Relaxed structures: TiN(001) on MoC(10−10) (tungsten carbide structure)

The metal film is strained to fit the substrate, and the learned potential PET-MAD placed it. DFT then relaxed the substrate's upper half and the film's two nearest planes, with the rest of the film rigid.

The substrate's slab alone (36 C and 36 Mo atoms), relaxed in r2SCAN+rVV10:
72
Lattice="0 8.4446 0 -8.7179 0 0 0 0 27.9108" pbc="T T F"
C -8.713 0.001 5.5
C -5.808 0.001 5.5
C -2.901 0.001 5.5
C -8.713 2.816 5.5
C -5.808 2.816 5.5
C -2.901 2.816 5.5
C -8.713 5.631 5.5
C -5.808 5.631 5.5
C -2.901 5.631 5.5
Mo -7.26 1.409 5.885
Mo -4.354 1.409 5.885
Mo -1.448 1.409 5.885
Mo -7.26 4.224 5.885
Mo -4.354 4.224 5.885
Mo -1.448 4.224 5.885
Mo -7.26 7.038 5.885
Mo -4.354 7.038 5.885
Mo -1.448 7.038 5.885
Mo -5.812 0 8.004
Mo -2.906 0 8.004
Mo 0 0 8.004
Mo -5.812 2.814 8.004
Mo -2.906 2.814 8.004
Mo 0 2.814 8.004
Mo -5.812 5.629 8.004
Mo -2.906 5.629 8.004
Mo 0 5.629 8.004
C -7.265 1.407 8.832
C -4.359 1.407 8.832
C -1.453 1.407 8.832
C -7.265 4.222 8.832
C -4.359 4.222 8.832
C -1.453 4.222 8.832
C -7.265 7.037 8.832
C -4.359 7.037 8.832
C -1.453 7.037 8.832
Mo -7.265 -0.001 10.524
Mo -4.359 -0.001 10.524
Mo -1.453 -0.001 10.524
Mo -7.265 2.814 10.524
Mo -4.359 2.814 10.524
Mo -1.453 2.814 10.524
Mo -7.265 5.629 10.524
Mo -4.359 5.629 10.524
Mo -1.453 5.629 10.524
C -5.812 1.406 11.347
C -2.906 1.406 11.347
C 0 1.406 11.347
C -5.812 4.221 11.347
C -2.906 4.221 11.347
C 0 4.221 11.347
C -5.812 7.036 11.347
C -2.906 7.036 11.347
C 0 7.036 11.347
Mo -5.812 2.813 13.061
Mo -2.907 2.813 13.061
Mo -0.001 2.813 13.061
Mo -5.812 5.628 13.061
Mo -2.907 5.628 13.061
Mo -0.001 5.628 13.061
Mo -5.812 8.443 13.061
Mo -2.907 8.443 13.061
Mo -0.001 8.443 13.061
C -7.266 1.406 13.654
C -4.36 1.406 13.654
C -1.454 1.406 13.654
C -7.266 4.221 13.654
C -4.36 4.221 13.654
C -1.454 4.221 13.654
C -7.266 7.036 13.654
C -4.36 7.036 13.654
C -1.454 7.036 13.654

The strained film alone (32 N and 32 Ti atoms), relaxed in r2SCAN+rVV10:
64
Lattice="0 8.4446 0 -8.7179 0 0 0 0 27.9108" pbc="T T F"
N -4.502 0.346 15.909
N -0.143 0.346 15.909
N -6.682 2.458 15.909
N -2.323 2.458 15.909
N -4.502 4.569 15.909
N -0.143 4.569 15.909
N -6.682 6.68 15.909
N -2.323 6.68 15.909
Ti -6.681 0.346 16.06
Ti -2.322 0.346 16.06
Ti -4.502 2.457 16.06
Ti -0.143 2.457 16.06
Ti -6.681 4.569 16.06
Ti -2.322 4.569 16.06
Ti -4.502 6.68 16.06
Ti -0.143 6.68 16.06
N -6.681 0.346 18.029
N -2.322 0.346 18.029
N -4.502 2.458 18.029
N -0.143 2.458 18.029
N -6.681 4.569 18.029
N -2.322 4.569 18.029
N -4.502 6.68 18.029
N -0.143 6.68 18.029
Ti -4.502 0.346 18.062
Ti -0.143 0.346 18.062
Ti -6.682 2.458 18.062
Ti -2.323 2.458 18.062
Ti -4.502 4.569 18.062
Ti -0.143 4.569 18.062
Ti -6.682 6.68 18.062
Ti -2.323 6.68 18.062
Ti -6.683 0.346 20.141
N -4.503 0.346 20.142
Ti -2.324 0.346 20.141
N -0.144 0.346 20.142
N -6.683 2.457 20.142
Ti -4.503 2.457 20.141
N -2.324 2.457 20.142
Ti -0.144 2.457 20.141
Ti -6.683 4.568 20.141
N -4.503 4.568 20.142
Ti -2.324 4.568 20.141
N -0.144 4.568 20.142
N -6.683 6.679 20.142
Ti -4.503 6.679 20.141
N -2.324 6.679 20.142
Ti -0.144 6.679 20.141
N -6.683 0.346 22.254
Ti -4.503 0.346 22.254
N -2.324 0.346 22.254
Ti -0.144 0.346 22.254
Ti -6.683 2.457 22.254
N -4.503 2.457 22.254
Ti -2.324 2.457 22.254
N -0.144 2.457 22.254
N -6.683 4.568 22.254
Ti -4.503 4.568 22.254
N -2.324 4.568 22.254
Ti -0.144 4.568 22.254
Ti -6.683 6.679 22.254
N -4.503 6.679 22.254
Ti -2.324 6.679 22.254
N -0.144 6.679 22.254
